Relaxed structures from a DFT study of these cases:
- a parallel bilayer of MoSe2 in AbA BcB stacking; under a vertical pressure of 8 GPa, sites lettered from the bottom, anions in capitals
- a parallel bilayer of MoSe2 midway between AbA BcB and AbA CaC stacking; under a vertical pressure of 8 GPa, sites lettered from the bottom, anions in capitals
- a parallel bilayer of MoSe2 in AbA AbA stacking; under a vertical pressure of 8 GPa, sites lettered from the bottom, anions in capitals
- a parallel bilayer of MoSe2 sliding from AbA BcB to AbA CaC stacking; under a vertical pressure of 8 GPa, sites lettered from the bottom, anions in capitals
- a parallel bilayer of MoSe2 with its upper layer shifted 1/6 of the cell's long diagonal from AbA AbA stacking; under a vertical pressure of 8 GPa, sites lettered from the bottom, anions in capitals
- a parallel bilayer of MoSe2 with its upper layer shifted 5/12 of the cell's long diagonal from AbA AbA stacking; under a vertical pressure of 8 GPa, sites lettered from the bottom, anions in capitals

They can include metastable forms, forms that only their symmetry keeps from distorting, and reference structures, such as a clean host or a free molecule. Many lattices were held, and may come from another functional.

A free-standing sheet (2 Mo and 4 Se atoms), relaxed in r2SCAN+rVV10 under a vertical pressure of 8 GPa:
6
Lattice="2.8598 -1.6511 0 2.8598 1.6511 0 0 0 24" pbc="T T F"
Se 0 0 7.085
Mo 1.907 0 8.72
Se 0 0 10.359
Se 0 0 13.641
Mo 1.907 0 15.28
Se 0 0 16.915

A free-standing sheet (2 Mo and 4 Se atoms), relaxed in r2SCAN+rVV10 with the layers' lateral shift held under a vertical pressure of 8 GPa:
6
Lattice="2.8598 -1.6511 0 2.8598 1.6511 0 0 0 24" pbc="T T F"
Se 0.014 0 7.215
Mo 1.908 0 8.849
Se 5.704 0 10.489
Se 0.968 0 13.512
Mo 2.858 0 15.151
Se 0.94 0 16.785

A free-standing sheet (2 Mo and 4 Se atoms), relaxed in r2SCAN+rVV10 under a vertical pressure of 8 GPa:
6
Lattice="2.8598 -1.6511 0 2.8598 1.6511 0 0 0 24" pbc="T T F"
Se 0 0 7.373
Mo 1.907 0 9.006
Se 0 0 10.646
Se 1.907 0 13.356
Mo 3.813 0 14.992
Se 1.907 0 16.627

A free-standing sheet (2 Mo and 4 Se atoms), relaxed in r2SCAN+rVV10 with the layers' lateral shift held under a vertical pressure of 8 GPa:
6
Lattice="2.8598 -1.6511 0 2.8598 1.6511 0 0 0 24" pbc="T T F"
Se 5.714 0 7.349
Mo 1.906 0 8.982
Se 0.005 0 10.621
Se 2.379 0 13.38
Mo 4.291 0 15.017
Se 2.387 0 16.652

A free-standing sheet (2 Mo and 4 Se atoms), relaxed in r2SCAN+rVV10 with the layers' lateral shift held under a vertical pressure of 8 GPa:
6
Lattice="2.8598 -1.6511 0 2.8598 1.6511 0 0 0 24" pbc="T T F"
Se 5.719 0 7.327
Mo 1.907 0 8.961
Se 0.001 0 10.599
Se 2.86 0 13.401
Mo 4.767 0 15.039
Se 2.859 0 16.673

A free-standing sheet (2 Mo and 4 Se atoms), relaxed in rev-vdW-DF2 under a vertical pressure of 8 GPa:
6
Lattice="2.8525 -1.6469 0 2.8525 1.6469 0 0 0 24" pbc="T T F"
Se 0 0 7.073
Mo 1.902 0 8.723
Se 0 0 10.38
Se 0 0 13.62
Mo 1.902 0 15.277
Se 0 0 16.927

A free-standing sheet (2 Mo and 4 Se atoms), relaxed in rev-vdW-DF2 with the layers' lateral shift held under a vertical pressure of 8 GPa:
6
Lattice="2.8525 -1.6469 0 2.8525 1.6469 0 0 0 24" pbc="T T F"
Se 0.015 0 7.206
Mo 1.904 0 8.856
Se 5.689 0 10.513
Se 0.967 0 13.487
Mo 2.851 0 15.143
Se 0.937 0 16.794

A free-standing sheet (2 Mo and 4 Se atoms), relaxed in rev-vdW-DF2 under a vertical pressure of 8 GPa:
6
Lattice="2.8525 -1.6469 0 2.8525 1.6469 0 0 0 24" pbc="T T F"
Se 0 0 7.372
Mo 1.902 0 9.02
Se 0 0 10.679
Se 1.902 0 13.324
Mo 3.803 0 14.977
Se 1.902 0 16.628

A free-standing sheet (2 Mo and 4 Se atoms), relaxed in rev-vdW-DF2 with the layers' lateral shift held under a vertical pressure of 8 GPa:
6
Lattice="2.8525 -1.6469 0 2.8525 1.6469 0 0 0 24" pbc="T T F"
Se 5.699 0 7.345
Mo 1.902 0 8.994
Se 0.006 0 10.652
Se 2.372 0 13.35
Mo 4.28 0 15.004
Se 2.381 0 16.655

A free-standing sheet (2 Mo and 4 Se atoms), relaxed in rev-vdW-DF2 with the layers' lateral shift held under a vertical pressure of 8 GPa:
6
Lattice="2.8525 -1.6469 0 2.8525 1.6469 0 0 0 24" pbc="T T F"
Se 5.704 0 7.322
Mo 1.902 0 8.972
Se 0.001 0 10.628
Se 2.854 0 13.372
Mo 4.755 0 15.028
Se 2.851 0 16.678

A free-standing sheet (2 Mo and 4 Se atoms), relaxed in optB86b-vdW under a vertical pressure of 8 GPa:
6
Lattice="2.8502 -1.6456 0 2.8502 1.6456 0 0 0 24" pbc="T T F"
Se 0 0 7.071
Mo 1.9 0 8.721
Se 0 0 10.379
Se 0 0 13.621
Mo 1.9 0 15.279
Se 0 0 16.929

A free-standing sheet (2 Mo and 4 Se atoms), relaxed in optB86b-vdW with the layers' lateral shift held under a vertical pressure of 8 GPa:
6
Lattice="2.8502 -1.6456 0 2.8502 1.6456 0 0 0 24" pbc="T T F"
Se 0.014 0 7.203
Mo 1.902 0 8.853
Se 5.684 0 10.511
Se 0.965 0 13.49
Mo 2.848 0 15.146
Se 0.937 0 16.797

A free-standing sheet (2 Mo and 4 Se atoms), relaxed in optB86b-vdW under a vertical pressure of 8 GPa:
6
Lattice="2.8502 -1.6456 0 2.8502 1.6456 0 0 0 24" pbc="T T F"
Se 0 0 7.368
Mo 1.9 0 9.017
Se 0 0 10.676
Se 1.9 0 13.326
Mo 3.8 0 14.98
Se 1.9 0 16.632

A free-standing sheet (2 Mo and 4 Se atoms), relaxed in optB86b-vdW with the layers' lateral shift held under a vertical pressure of 8 GPa:
6
Lattice="2.8502 -1.6456 0 2.8502 1.6456 0 0 0 24" pbc="T T F"
Se 5.695 0 7.341
Mo 1.9 0 8.991
Se 0.006 0 10.649
Se 2.37 0 13.352
Mo 4.276 0 15.007
Se 2.379 0 16.659

A free-standing sheet (2 Mo and 4 Se atoms), relaxed in optB86b-vdW with the layers' lateral shift held under a vertical pressure of 8 GPa:
6
Lattice="2.8502 -1.6456 0 2.8502 1.6456 0 0 0 24" pbc="T T F"
Se 5.699 0 7.318
Mo 1.901 0 8.969
Se 0.001 0 10.626
Se 2.851 0 13.374
Mo 4.751 0 15.031
Se 2.849 0 16.682

A free-standing sheet (2 Mo and 4 Se atoms), relaxed in LDA under a vertical pressure of 8 GPa:
6
Lattice="2.8095 -1.6221 0 2.8095 1.6221 0 0 0 24" pbc="T T F"
Se 0 0 7.115
Mo 1.873 0 8.751
Se 0 0 10.395
Se 0 0 13.605
Mo 1.873 0 15.249
Se 0 0 16.885

A free-standing sheet (2 Mo and 4 Se atoms), relaxed in LDA with the layers' lateral shift held under a vertical pressure of 8 GPa:
6
Lattice="2.8095 -1.6221 0 2.8095 1.6221 0 0 0 24" pbc="T T F"
Se 0.014 0 7.255
Mo 1.875 0 8.891
Se 5.603 0 10.534
Se 0.951 0 13.466
Mo 2.808 0 15.109
Se 0.923 0 16.745

A free-standing sheet (2 Mo and 4 Se atoms), relaxed in LDA under a vertical pressure of 8 GPa:
6
Lattice="2.8095 -1.6221 0 2.8095 1.6221 0 0 0 24" pbc="T T F"
Se 0 0 7.432
Mo 1.873 0 9.066
Se 0 0 10.713
Se 1.873 0 13.29
Mo 3.746 0 14.931
Se 1.873 0 16.568

A free-standing sheet (2 Mo and 4 Se atoms), relaxed in LDA with the layers' lateral shift held under a vertical pressure of 8 GPa:
6
Lattice="2.8095 -1.6221 0 2.8095 1.6221 0 0 0 24" pbc="T T F"
Se 5.613 0 7.404
Mo 1.873 0 9.039
Se 0.007 0 10.684
Se 2.336 0 13.318
Mo 4.215 0 14.959
Se 2.345 0 16.596

A free-standing sheet (2 Mo and 4 Se atoms), relaxed in LDA with the layers' lateral shift held under a vertical pressure of 8 GPa:
6
Lattice="2.8095 -1.6221 0 2.8095 1.6221 0 0 0 24" pbc="T T F"
Se 5.617 0 7.379
Mo 1.873 0 9.015
Se 0.001 0 10.658
Se 2.811 0 13.342
Mo 4.683 0 14.985
Se 2.808 0 16.621

A free-standing sheet (2 Mo and 4 Se atoms), relaxed in r2SCAN+rVV10 with the layers' lateral shift held under a vertical pressure of 8 GPa:
6
Lattice="2.8598 -1.6511 0 2.8598 1.6511 0 0 0 24" pbc="T T F"
Se 2.859 1.638 7.281
Mo 1.907 -0.002 8.915
Se 2.86 -1.637 10.554
Se 2.86 0.398 13.446
Mo 4.767 0.415 15.085
Se 2.859 0.425 16.719
